Relaxed surfaces of InSc3S6 (I41/amd)

Miller indices refer to the conventional cell with roughly a = 7.5 Å, c = 31.7 Å. A slab's termination, or an adsorbate's site, needn't be the most stable one. Unless it was free, the lattice is the bulk crystal's, which may come from another functional.

A (001) slab (4 In, 24 S and 12 Sc atoms), relaxed in r2SCAN+rVV10:
40
Lattice="7.546 0 0 0 7.546 0 0 0 28.3824" pbc="T T F"
S 2.109 5.66 7.319
S 5.437 5.66 7.319
S 2.057 1.887 7.679
S 5.489 1.887 7.679
Sc 3.773 0.049 7.768
Sc 3.773 3.724 7.768
In 0 5.66 8.556
S 0 0.053 10.208
S 3.773 0.121 10.247
Sc 1.828 1.887 10.19
Sc 5.718 1.887 10.19
S 0 3.72 10.208
S 3.773 3.652 10.247
In 3.773 5.66 11.702
S 1.765 1.887 12.715
S 5.781 1.887 12.715
Sc 0 0.145 12.809
Sc 0 3.628 12.809
S 1.706 5.66 12.978
S 5.84 5.66 12.978
S 0 3.953 15.405
S 0 7.366 15.405
Sc 2.032 5.66 15.574
Sc 5.514 5.66 15.574
S 3.773 3.894 15.667
S 3.773 7.425 15.667
In 0 1.887 16.681
S 2.008 1.887 18.136
S 5.538 1.887 18.136
Sc 3.773 3.831 18.193
S 1.94 5.66 18.174
S 5.606 5.66 18.174
Sc 3.773 7.488 18.193
In 0 5.66 19.827
Sc 1.936 1.887 20.614
Sc 5.61 1.887 20.614
S 3.773 0.171 20.704
S 3.773 3.602 20.704
S 0 0.223 21.063
S 0 3.55 21.063

A (110) slab (8 In, 48 S and 24 Sc atoms), relaxed in r2SCAN+rVV10 with the first 38 atoms held:
80
Lattice="10.6717 0 0 -5.3358 15.9555 0 0 0 25.5717" pbc="T T F"
S 2.542 2.752 11.326
S 0.126 5.225 11.326
Sc -2.776 10.616 11.344
Sc 0.108 13.317 11.344
S 7.939 8.025 11.387
S 5.416 10.505 11.371
S 2.587 13.429 11.371
S 0.065 15.909 11.387
Sc 8.004 0 11.452
S 10.607 0.047 11.517
S 8.084 2.527 11.532
S 5.255 5.451 11.532
S 2.733 7.931 11.517
Sc 5.336 7.978 11.452
Sc -0.108 2.638 11.56
Sc 2.776 5.34 11.56
S -0.126 10.73 11.578
S -2.542 13.203 11.578
In 4.002 1.45 12.786
In -1.334 6.527 12.786
S -0.081 2.527 14.039
Sc 8.112 2.638 14.011
Sc 5.228 5.34 14.011
S 2.748 5.451 14.039
S -2.542 10.73 13.994
S -0.126 13.203 13.994
Sc 0 0 14.12
S 8.068 0.047 14.055
S 5.271 7.931 14.055
Sc 2.668 7.978 14.12
S 5.462 2.752 14.246
S 7.878 5.225 14.246
S 0.065 8.025 14.184
S 2.587 10.505 14.2
Sc 0.108 10.616 14.228
Sc -2.776 13.317 14.228
S 5.416 13.429 14.2
S -2.733 15.909 14.184
S 5.162 2.453 8.338
S 8.262 5.214 8.416
S 5.22 13.132 8.541
S -0.165 7.825 8.638
S 2.771 10.775 8.603
S 2.727 0.115 8.65
S -2.777 10.398 8.843
S 0.197 13.476 8.816
S 7.834 0.249 8.869
S 0.058 2.746 8.921
Sc 2.601 2.689 8.876
S 2.592 5.174 8.944
Sc 0.108 5.293 8.866
Sc 7.92 7.882 8.913
S 5.44 7.983 8.892
Sc -0.094 15.947 8.899
In 7.53 2.908 9.001
Sc 5.362 10.502 8.986
Sc 2.71 13.286 8.99
In 1.271 9.369 9.958
In -4.013 14.507 9.975
In 6.659 9.426 15.597
In 1.271 14.565 15.615
S 7.926 2.804 16.627
In 2.194 5.069 16.57
Sc 2.709 10.653 16.581
Sc 5.363 13.431 16.586
Sc 2.584 0.096 16.658
Sc 5.443 2.684 16.706
S 5.393 5.232 16.651
Sc 7.935 5.289 16.696
S 2.499 7.727 16.701
Sc -0.093 7.987 16.672
S -2.778 13.536 16.728
S -5.231 15.952 16.68
S 0.199 10.458 16.755
S 5.169 0.152 16.934
S -2.608 7.863 16.924
S 5.22 10.8 17.031
S 2.774 13.161 16.972
S 2.926 2.765 17.158
S -0.175 5.525 17.233

A (001) slab (8 In, 48 S and 24 Sc atoms), relaxed in r2SCAN+rVV10 with the first 40 atoms held:
80
Lattice="7.546 0 0 0 7.546 0 0 0 44.338" pbc="T T F"
S 0 3.951 15.428
S 0 7.368 15.428
Sc 2.04 5.66 15.542
Sc 5.506 5.66 15.542
S 3.773 3.887 15.653
S 3.773 7.432 15.653
In 0 1.887 16.73
S 1.978 5.66 18.133
S 5.568 5.66 18.133
Sc 3.773 0 18.18
S 1.978 1.887 18.227
S 5.568 1.887 18.227
Sc 3.773 3.773 18.18
In 0 5.66 19.631
S 3.773 0.114 20.707
S 3.773 3.659 20.707
Sc 2.04 1.887 20.818
Sc 5.506 1.887 20.818
S 0 0.178 20.932
S 0 3.595 20.932
S 1.709 1.887 23.406
S 5.837 1.887 23.406
Sc 0 3.926 23.52
Sc 0 7.393 23.52
S 1.773 5.66 23.631
S 5.773 5.66 23.631
In 3.773 1.887 24.707
S 0 3.864 26.111
S 0 7.455 26.111
S 3.773 3.864 26.205
Sc 1.887 5.66 26.158
Sc 5.66 5.66 26.158
S 3.773 7.455 26.205
In 0 1.887 27.608
S 2 5.66 28.685
S 5.546 5.66 28.685
Sc 3.773 3.926 28.796
Sc 3.773 7.393 28.796
S 2.064 1.887 28.91
S 5.482 1.887 28.91
S 2.109 5.66 7.337
S 5.437 5.66 7.337
S 2.055 1.887 7.691
S 5.491 1.887 7.691
Sc 3.773 0.05 7.781
Sc 3.773 3.723 7.781
In 0 5.66 8.574
S 0 0.055 10.224
Sc 1.826 1.887 10.202
Sc 5.72 1.887 10.202
S 0 3.718 10.224
S 3.773 0.126 10.258
S 3.773 3.647 10.258
In 3.773 5.66 11.7
S 1.768 1.887 12.729
S 5.778 1.887 12.729
Sc 0 0.151 12.83
Sc 0 3.622 12.83
S 1.699 5.66 12.963
S 5.847 5.66 12.963
S 3.773 0.187 31.375
S 3.773 3.586 31.375
Sc 1.736 1.887 31.508
Sc 5.81 1.887 31.508
S 0 0.119 31.609
S 0 3.654 31.609
In 3.773 5.66 32.638
Sc 0 0.061 34.136
S 1.832 1.887 34.114
S 5.714 1.887 34.114
Sc 0 3.712 34.136
S 1.761 5.66 34.079
S 5.785 5.66 34.079
In 3.773 1.887 35.764
S 0 3.942 36.647
Sc 1.836 5.66 36.557
Sc 5.71 5.66 36.557
S 0 7.377 36.647
S 3.773 3.996 37.001
S 3.773 7.323 37.001
